Relaxed structures: Fm-3m TiN(100) on I4/mcm TlSe(211)

8 cells of TiN(100) on 1 of TlSe(211), with [01-3] along [1-1-1]; the film is strained by +0.6% and −1.4% in the plane and +0.4% along its normal. The learned potential PET-MAD placed the film on the substrate, for up to three pairs of terminations. DFT then relaxed up to 6 Å on each side of the interface, with the rest of the substrate held and the rest of the film rigid, and the same atoms of each slab alone.

The interface (48 N, 28 Se, 48 Ti and 28 Tl atoms), relaxed in r2SCAN+rVV10:
152
Lattice="6.6879 0 0 -1.1316 10.6278 0 0 0 48" pbc="T T F"
Tl 5.566 10.328 7.16
Se 3.209 4.632 7.334
Tl 5.74 5.284 7.741
Se 3.068 0.027 7.81
Se 0.251 7.496 7.776
Se -0.044 2.86 8.441
Tl 3.986 2.419 8.57
Tl 3.303 7.878 8.717
Tl 1.727 5.234 10.281
Tl 2.206 0.005 10.377
Se 5.099 10.248 10.517
Se 4.986 5.724 10.979
Se 3.159 2.351 11.176
Se 1.89 8.426 11.674
Tl -0.205 2.763 11.888
Tl -0.771 8.076 11.888
Tl 4.63 0.234 13.49
Tl 4.064 5.548 13.49
Se 1.4 5.193 13.715
Se 1.286 0.662 14.165
Se 4.991 7.906 14.416
Se 4.877 3.375 14.866
Tl 2.212 3.02 15.091
Tl 1.647 8.334 15.091
Tl 0.36 0.492 16.693
Tl -0.206 5.806 16.693
Se 4.384 0.137 16.918
Se 3.138 6.233 17.368
Se 1.286 2.85 17.619
Se 0.041 8.947 18.069
Tl 4.63 3.277 18.294
Tl 4.064 8.591 18.294
Tl 2.778 0.749 19.895
Tl 2.212 6.063 19.895
Se -0.452 5.708 20.12
Se 6.122 1.177 20.571
Se 3.138 8.421 20.822
Se 3.025 3.89 21.272
Tl 0.36 3.535 21.497
Tl -0.206 8.849 21.497
Tl 4.647 6.305 23.064
Tl 5.188 1.023 23.161
Se 2.442 0.737 23.394
Se 1.141 6.492 23.904
Se 6.223 3.438 24.088
Se 4.863 9.32 24.448
Tl 2.8 3.791 24.503
Tl 2.073 8.978 24.505
Tl 1.003 1.103 26.213
Tl 0.847 6.419 26.623
Tl 5.439 3.479 27.073
Se 1.471 8.848 27.374
Tl 4.59 9.364 27.36
Se 5.007 6.372 27.548
Se 3.551 1.158 27.59
Se 1.922 4.223 27.592
Ti 3.181 0.918 30.016
Ti 1.868 4.865 30.118
Ti 5.889 6.216 30.119
N 1.256 6.856 30.144
N 1.146 0.243 30.151
N 5.207 1.568 30.23
N -0.158 4.207 30.198
N 3.873 5.522 30.246
N 5.304 8.213 30.215
Ti 0.672 8.88 30.182
N 2.681 9.542 30.224
Ti 0.515 2.224 30.302
N 2.524 2.873 30.266
Ti 4.527 3.542 30.312
Ti 3.272 7.513 30.264
Ti 4.678 10.193 30.281
N 5.92 6.207 32.247
N 0.639 8.86 32.241
Ti 1.175 0.227 32.304
N 3.155 0.895 32.27
Ti 5.144 1.542 32.325
N 0.497 2.22 32.278
Ti 2.524 2.879 32.327
N 4.543 3.55 32.287
Ti -0.126 4.245 32.311
N 1.883 4.878 32.264
Ti 3.898 5.542 32.316
Ti 1.236 6.855 32.286
N 3.276 7.538 32.257
Ti 5.324 8.189 32.296
Ti 2.639 9.548 32.303
N 4.681 10.19 32.279
N 1.134 0.228 34.429
Ti 3.149 0.887 34.418
N 5.172 1.555 34.439
Ti 0.512 2.224 34.382
N 2.52 2.885 34.439
Ti 4.533 3.549 34.38
N -0.129 4.215 34.433
Ti 1.883 4.879 34.403
N 3.906 5.543 34.436
Ti 5.933 6.209 34.388
N 1.261 6.869 34.422
Ti 3.278 7.531 34.374
N 5.298 8.198 34.428
Ti 0.633 8.863 34.373
N 2.651 9.527 34.429
Ti 4.67 10.191 34.379
Ti 1.131 0.229 36.539
N 3.153 0.891 36.508
Ti 5.17 1.557 36.539
N 0.503 2.22 36.508
Ti 2.521 2.885 36.539
N 4.542 3.548 36.508
Ti -0.129 4.214 36.539
N 1.892 4.877 36.508
Ti 3.91 5.542 36.539
N 5.931 6.205 36.508
Ti 1.26 6.871 36.539
N 3.282 7.534 36.508
Ti 5.299 8.199 36.539
N 0.632 8.862 36.508
Ti 2.649 9.528 36.539
N 4.671 10.191 36.508
N 1.134 0.226 38.641
Ti 3.151 0.891 38.621
N 5.172 1.555 38.641
Ti 0.502 2.22 38.621
N 2.523 2.883 38.641
Ti 4.54 3.548 38.621
N -0.126 4.212 38.641
Ti 1.891 4.877 38.621
N 3.912 5.54 38.641
Ti 5.93 6.205 38.621
N 1.263 6.869 38.641
Ti 3.28 7.534 38.621
N 5.301 8.197 38.641
Ti 0.631 8.862 38.621
N 2.652 9.526 38.641
Ti 4.669 10.191 38.621
Ti 1.134 0.227 40.627
Ti 5.172 1.555 40.627
Ti 2.523 2.884 40.627
Ti -0.127 4.212 40.627
Ti 3.912 5.541 40.627
Ti 1.262 6.869 40.627
Ti 5.301 8.198 40.627
Ti 2.651 9.526 40.627
N 3.154 0.893 40.813
N 0.504 2.221 40.813
N 4.543 3.55 40.813
N 1.893 4.878 40.813
N 5.932 6.207 40.813
N 3.282 7.535 40.813
N 0.633 8.864 40.813
N 4.672 10.192 40.813

The strained slab of Fm-3m TiN(100) alone (48 N and 48 Ti atoms), relaxed in r2SCAN+rVV10:
96
Lattice="6.6879 0 0 -1.1316 10.6278 0 0 0 24" pbc="T T F"
N 1.119 0.23 6.67
N 5.158 1.559 6.67
N 2.509 2.887 6.67
N -0.141 4.216 6.67
N 3.898 5.544 6.67
N 1.248 6.873 6.67
N 5.287 8.201 6.67
N 2.638 9.53 6.67
Ti 3.139 0.895 6.847
Ti 0.489 2.223 6.847
Ti 4.528 3.552 6.847
Ti 1.878 4.88 6.847
Ti 5.917 6.209 6.847
Ti 3.267 7.537 6.847
Ti 0.618 8.865 6.847
Ti 4.657 10.194 6.847
N 3.139 0.895 8.822
N 0.49 2.223 8.822
N 4.528 3.552 8.822
N 1.879 4.88 8.822
N 5.917 6.209 8.822
N 3.268 7.537 8.822
N 0.618 8.866 8.822
N 4.657 10.194 8.822
Ti 1.12 0.231 8.859
Ti 5.158 1.559 8.859
Ti 2.509 2.887 8.859
Ti -0.141 4.216 8.859
Ti 3.898 5.544 8.859
Ti 1.248 6.873 8.859
Ti 5.287 8.201 8.859
Ti 2.637 9.53 8.859
Ti 3.139 0.895 10.912
Ti 0.49 2.223 10.912
Ti 4.529 3.552 10.912
Ti 1.879 4.88 10.912
Ti 5.918 6.208 10.912
Ti 3.268 7.537 10.912
Ti 0.619 8.865 10.912
Ti 4.657 10.194 10.912
N 1.12 0.23 10.974
N 5.159 1.559 10.974
N 2.509 2.887 10.974
N -0.14 4.216 10.974
N 3.898 5.544 10.974
N 1.249 6.873 10.974
N 5.287 8.201 10.974
N 2.638 9.53 10.974
N 3.141 0.894 13.046
N 0.491 2.223 13.046
N 4.53 3.551 13.046
N 1.88 4.88 13.046
N 5.919 6.208 13.046
N 3.269 7.537 13.046
N 0.62 8.865 13.046
N 4.658 10.194 13.046
Ti 1.119 0.232 13.076
Ti 5.158 1.56 13.076
Ti 2.508 2.888 13.076
Ti -0.141 4.217 13.076
Ti 3.897 5.545 13.076
Ti 1.248 6.874 13.076
Ti 5.287 8.202 13.076
Ti 2.637 9.531 13.076
N 1.122 0.229 15.179
Ti 3.139 0.894 15.159
N 5.16 1.558 15.179
Ti 0.49 2.223 15.159
N 2.511 2.886 15.179
Ti 4.528 3.551 15.159
N -0.139 4.215 15.179
Ti 1.879 4.88 15.159
N 3.9 5.543 15.179
Ti 5.917 6.208 15.159
N 1.25 6.872 15.179
Ti 3.268 7.537 15.159
N 5.289 8.2 15.179
Ti 0.618 8.865 15.159
N 2.639 9.529 15.179
Ti 4.657 10.194 15.159
Ti 1.121 0.23 17.164
Ti 5.16 1.558 17.164
Ti 2.51 2.887 17.164
Ti -0.139 4.215 17.164
Ti 3.899 5.544 17.164
Ti 1.25 6.872 17.164
Ti 5.289 8.201 17.164
Ti 2.639 9.529 17.164
N 3.141 0.896 17.351
N 0.492 2.224 17.351
N 4.53 3.553 17.351
N 1.881 4.881 17.351
N 5.92 6.21 17.351
N 3.27 7.538 17.351
N 0.621 8.867 17.351
N 4.659 10.195 17.351
